Relaxed structures: Imm2 Cu2SnTe3(010) on Pnnm PtO2(010)

1 cell of Cu2SnTe3(010) on 2 of PtO2(010), with [100] along [100]; the film is strained by +4.5% and +3.5% in the plane and −2.8% along its normal. The learned potential PET-MAD placed the film on the substrate, for up to three pairs of terminations. DFT then relaxed up to 6 Å on each side of the interface, with the rest of the substrate held and the rest of the film rigid, and the same atoms of each slab alone.

The interface (4 Cu, 40 O, 20 Pt, 2 Sn and 6 Te atoms), relaxed in r2SCAN+rVV10:
72
Lattice="0 4.5014 0 -6.3087 0 0 0 0 48" pbc="T T F"
O -3.156 2.664 6.758
O -0.002 2.664 6.758
Pt -4.734 2.214 7.847
Pt -1.58 2.214 7.847
O -3.157 1.612 8.93
O -0.003 1.612 8.93
O -4.733 3.913 8.895
O -1.579 3.913 8.895
Pt -3.156 0.003 10.061
Pt -0.002 0.003 10.061
O -4.733 0.632 11.144
O -1.579 0.632 11.144
O -3.155 2.891 11.23
O 0 2.891 11.23
Pt -4.731 2.251 12.307
Pt -1.577 2.251 12.307
O -3.154 1.621 13.391
O 0 1.621 13.391
O -4.731 3.872 13.485
O -1.577 3.872 13.485
Pt -3.154 0 14.569
Pt 0 0 14.569
O -4.731 0.629 15.654
O -1.577 0.629 15.654
O -3.154 2.88 15.747
O 0 2.88 15.747
Pt -4.731 2.251 16.831
Pt -1.577 2.251 16.831
O -3.154 1.621 17.916
O 0 1.621 17.916
O -4.731 3.872 18.009
O -1.577 3.872 18.009
Pt -3.154 0 19.094
Pt 0 0 19.094
O -4.731 0.629 20.179
O -1.577 0.629 20.179
O -3.154 2.88 20.272
O 0 2.88 20.272
Pt -4.731 2.251 21.356
Pt -1.577 2.251 21.356
O -3.154 1.621 22.441
O 0 1.621 22.441
O -4.731 3.872 22.534
O -1.577 3.872 22.534
Pt -3.156 0 23.611
Pt -0.002 0.001 23.61
O -4.737 0.628 24.695
O -1.579 0.637 24.677
O -6.301 2.903 24.8
O -3.154 2.89 24.791
Pt -4.715 2.245 25.87
Pt -1.578 2.258 25.857
O -3.154 1.54 26.881
O -0.005 1.662 26.938
O -1.536 3.862 27.032
O -4.671 3.529 27.376
Pt -6.2 0.04 28.048
Pt -3.081 4.436 28.196
O -1.477 0.942 28.934
O -4.72 0.602 29.206
Te -2.733 2.927 30.31
Cu -1.348 0.529 30.819
Sn -4.538 3.552 32.386
Te -0.045 1.25 32.739
Cu -1.702 1.182 34.799
Te -3.004 3.432 34.769
Te -6.117 1.179 36.565
Cu -4.765 3.427 36.699
Sn -1.449 1.179 38.827
Te -3.258 3.43 38.844
Cu -5.263 3.421 40.401
Te -6.216 1.173 41.1

The strained slab of Imm2 Cu2SnTe3(010) alone (4 Cu, 2 Sn and 6 Te atoms), relaxed in r2SCAN+rVV10:
12
Lattice="0 4.5014 0 -6.3087 0 0 0 0 24" pbc="T T F"
Te -3.18 3.287 6.615
Cu -2.236 1.036 7.287
Te -0.245 1.04 8.844
Sn -4.72 3.291 8.9
Cu -1.73 1.042 10.997
Te -3.075 3.293 11.157
Te -6.243 1.042 12.87
Cu -4.891 3.291 13.004
Sn -1.574 1.043 15.132
Te -3.384 3.293 15.149
Cu -5.388 3.284 16.706
Te -0.033 1.036 17.405
